Relaxed surfaces of BaTe3O8 (P42/m)

Miller indices refer to the conventional cell with roughly a = 7.0 Å, c = 6.8 Å. A slab's termination, or an adsorbate's site, needn't be the most stable one. Unless it was free, the lattice is the bulk crystal's, which may come from another functional.

A (211) slab (8 Ba, 64 O and 24 Te atoms), relaxed in r2SCAN+rVV10:
96
Lattice="9.7451 0 0 0.2402 11.9818 0 0 0 27.9917" pbc="T T F"
O 8.075 1.059 7.994
O 1.191 0.998 8.193
O 8.54 7.487 8.267
Te 8.757 5.276 8.38
O 3.279 3.457 8.63
Te 9.75 11.974 8.718
Ba 3.902 0.863 8.757
O 5.978 2.823 8.778
O 8.616 3.392 9.386
O 0.456 5.419 9.454
O 7.35 5.758 9.589
Te 7.362 1.947 9.673
Te 4.532 4.392 9.657
O 6.258 0.365 9.793
O 5.59 7.641 9.831
Te 7.441 7.797 9.764
O 7.615 9.638 9.899
O 4.879 10.417 10.031
O 8.967 0.876 10.346
Ba 1.452 2.885 10.385
O 2.198 0.318 10.706
O 3.064 5.3 10.76
O 4.284 2.913 10.929
Te 4.039 8.783 10.914
Te 6.228 10.999 11.314
O 8.214 7.407 11.433
O 7.105 2.373 11.49
O 5.912 4.779 11.55
Ba 8.708 4.738 11.866
O 1.373 7.059 11.87
O 4.583 0.139 12.1
O 5.497 9.187 12.119
O 2.914 9.931 12.1
O 3.987 7.261 12.448
Te 2.849 11.903 12.474
Te 5.355 3.307 12.581
Te 2.694 5.833 12.578
Te 9.83 8.474 12.625
O 1.433 4.388 12.667
O 9.737 2.379 12.906
O 2.583 1.782 13.036
O 1.018 11.549 13.039
O 4.025 4.661 13.391
Ba 6.438 6.771 13.406
O 8.175 9.314 13.577
Te 8.925 0.712 13.742
O 9.263 6.926 13.718
O 7.008 4.237 13.768
Te 1.3 2.949 14.249
O 3.458 11.405 14.223
O 1.203 8.716 14.274
O 2.291 6.328 14.415
Ba 4.028 8.872 14.586
O 6.441 10.981 14.601
O 7.643 1.879 14.955
O 9.448 4.093 14.953
O 0.488 1.282 15.086
O 9.033 11.254 15.325
Te 4.87 0.354 15.411
Te 0.636 7.168 15.366
Te 7.772 9.809 15.414
Te 7.617 3.74 15.518
O 6.479 8.381 15.544
O 5.643 3.522 15.892
O 7.551 5.711 15.892
O 4.969 6.455 15.873
O 9.093 8.583 16.122
Ba 1.758 10.904 16.126
O 4.554 10.864 16.442
O 3.12 1.287 16.502
O 2.251 8.235 16.559
Te 4.237 4.643 16.678
O 5.942 0.747 17.062
Te 6.426 6.859 17.078
O 7.401 10.342 17.231
O 8.027 3.343 17.286
Ba 8.774 0.776 17.607
O 1.258 2.785 17.646
O 5.587 5.225 17.961
O 2.85 6.005 18.093
O 3.968 3.296 18.199
Te 3.025 7.845 18.228
O 4.875 8.001 18.161
Te 2.864 1.714 18.319
Te 5.933 11.25 18.335
O 3.115 9.884 18.403
O 0.264 10.223 18.538
O 1.609 0.269 18.605
O 4.247 0.837 19.214
Ba 6.323 2.797 19.234
Te 0.715 3.669 19.274
O 6.946 0.204 19.362
Te 1.709 10.366 19.611
O 1.926 8.155 19.725
O 9.034 2.662 19.799
O 2.151 2.601 19.998

A (110) slab (6 Ba, 48 O and 18 Te atoms), relaxed in r2SCAN+rVV10:
72
Lattice="6.8054 0 0 0 9.8644 0 0 0 30.5967" pbc="T T F"
Ba 4.929 0.084 8.237
O 3.362 1.933 8.523
O 5.452 6.96 9.034
O 1.355 6.762 9.085
Te 3.343 6.491 9.201
O 6.78 1.876 9.288
Te 6.767 3.88 9.684
O 3.352 8.363 9.706
O 0.063 9.211 9.744
O 2.062 3.901 10.043
O 4.711 3.896 10.003
Te 3.374 2.463 10.291
Te 6.804 7.409 10.358
O 4.7 1.09 10.743
O 2.045 1.151 10.917
O 6.75 5.574 10.974
Te 0.069 1.088 11.081
O 3.417 6.262 11.087
O 6.787 3.106 11.47
O 1.337 7.789 11.726
O 5.452 7.86 11.71
Te 3.4 8.186 11.772
O 3.426 2.997 12.197
Ba 1.698 4.883 12.844
Ba 5.093 4.883 12.888
O 3.397 6.885 13.426
Te 3.404 1.744 13.897
O 1.317 2.069 13.933
O 5.483 2.086 13.936
O 0.002 6.756 14.229
Te 6.8 8.763 14.548
O 3.391 3.54 14.663
O 0.012 4.324 14.779
O 2.084 8.758 14.908
O 4.724 8.756 14.896
Te 0 2.466 15.298
Te 3.403 7.398 15.298
O 2.082 6.041 15.701
O 4.722 6.039 15.689
O 6.794 0.609 15.817
O 3.414 1.393 15.934
Te 0.006 6.033 16.049
O 6.803 8.04 16.367
O 1.323 2.846 16.66
O 5.489 2.863 16.664
Te 3.401 3.188 16.7
O 3.409 7.911 17.171
Ba 1.712 0.05 17.709
Ba 5.107 0.049 17.752
O 3.38 1.935 18.399
Te 3.406 6.611 18.825
O 1.353 6.937 18.886
O 5.469 7.007 18.87
O 0.018 1.827 19.126
Te 6.736 3.844 19.516
O 3.388 8.535 19.51
O 0.055 9.222 19.623
O 4.76 3.781 19.679
O 2.105 3.842 19.853
Te 0.002 7.388 20.239
Te 3.431 2.469 20.306
O 2.095 1.037 20.593
O 4.743 1.031 20.554
Te 0.038 1.052 20.912
O 6.743 5.586 20.853
O 3.454 6.433 20.891
O 0.026 3.056 21.309
Te 3.462 8.306 21.396
O 5.45 8.034 21.511
O 1.353 7.837 21.563
O 3.443 2.999 22.073
Ba 1.877 4.849 22.359

A (100) slab (4 Ba, 32 O and 12 Te atoms), relaxed in r2SCAN+rVV10 with the first 18 atoms held:
48
Lattice="6.8054 0 0 0 6.9752 0 0 0 29.2676" pbc="T T F"
O 3.403 2.278 12.293
Ba 1.701 0 12.597
Ba 5.104 0 12.597
Te 0 3.488 12.597
O 3.403 4.697 12.9
O 0 5.18 13.518
O 1.325 2.815 13.847
O 5.48 2.815 13.847
Te 3.403 3.053 14.094
O 3.403 0.921 14.392
O 0 0.304 14.875
O 2.077 5.725 15.412
O 4.728 5.725 15.412
Te 0 5.478 15.65
Te 3.403 0 16.085
Te 0 1.497 16.519
O 2.077 1.25 16.757
O 4.728 1.25 16.757
O 0 0.417 7.892
O 2.005 5.705 8.481
O 4.801 5.705 8.481
Te 0 5.648 8.673
Te 3.403 6.97 9.096
Te 0 1.594 9.555
O 2.042 1.339 9.702
O 4.763 1.339 9.702
O 0 6.673 10.316
O 3.403 6.116 10.78
Te 3.403 3.903 11.104
O 1.322 4.144 11.33
O 5.484 4.144 11.33
O 0 1.785 11.641
O 0 6.649 17.274
O 3.403 6.076 17.775
Te 3.403 3.889 18.026
O 1.334 4.08 18.222
O 5.471 4.08 18.222
O 0 1.755 18.61
O 3.403 2.193 19.089
Te 0 3.495 19.534
Ba 1.695 6.899 19.594
Ba 5.11 6.899 19.594
O 3.403 4.615 19.838
O 0 5.135 20.405
O 1.338 2.668 20.722
O 5.468 2.668 20.722
Te 3.403 2.754 20.947
O 3.403 0.924 21.364

A (101) slab (6 Ba, 48 O and 18 Te atoms), relaxed in r2SCAN+rVV10:
72
Lattice="6.9752 0 0 0 9.7451 0 0 0 29.9893" pbc="T T F"
O 3.379 1.869 7.68
O 0.123 5.806 7.778
Ba 1.013 3.042 8.127
Te 5.537 6.628 8.175
O 3.006 4.601 8.434
O 1.225 9.49 8.564
O 5.931 1.145 8.822
Te 4.026 1.213 9.236
O 5.946 7.978 9.49
O 5.278 5.324 9.587
Te 0.122 9.656 9.986
Te 3.496 4.712 10.186
O 4.202 2.831 10.285
O 2.862 6.542 10.282
O 1.298 1.384 10.584
O 1.78 3.991 10.721
O 1.008 8.417 11.214
O 5.807 0.228 11.348
Ba 0.12 5.84 11.335
Te 3.075 8.171 11.506
O 6.67 3.135 11.774
O 4.123 4.72 12.004
Te 1.504 2.555 12.233
O 4.732 7.302 12.346
O 2.299 6.929 12.817
Te 5.499 2 12.915
O 2.854 9.489 13.162
O 0.294 1.352 13.392
O 1.258 4.212 13.611
Te 3.949 6.08 13.644
Ba 0.004 8.37 13.674
O 6.097 5.855 13.814
O 5.188 0.423 14.393
O 5.682 3.226 14.48
O 4.174 7.681 14.923
Te 0 4.632 14.995
Te 3.488 9.505 14.995
O 2.802 1.584 15.066
O 1.293 6.039 15.509
O 1.787 8.842 15.596
O 0.878 3.41 16.176
Ba 6.971 0.895 16.315
Te 3.027 3.185 16.345
O 5.717 5.053 16.378
O 6.681 7.912 16.597
O 4.121 9.52 16.827
Te 1.477 7.264 17.074
O 4.676 2.336 17.172
O 2.244 1.963 17.644
Te 5.471 6.709 17.756
O 2.852 4.545 17.985
O 0.305 6.129 18.215
Te 3.9 1.094 18.484
O 1.169 9.036 18.641
Ba 6.855 3.425 18.654
O 5.967 0.848 18.775
O 5.195 5.274 19.268
O 5.677 7.88 19.405
O 4.114 2.723 19.707
O 2.773 6.434 19.704
Te 3.48 4.553 19.803
Te 6.853 9.353 20.004
O 1.697 3.941 20.402
O 1.029 1.286 20.5
Te 2.949 8.051 20.753
O 1.045 8.12 21.167
O 5.75 9.52 21.425
O 3.969 4.663 21.556
Te 1.438 2.636 21.814
Ba 5.962 6.222 21.863
O 6.852 3.459 22.212
O 3.596 7.396 22.309
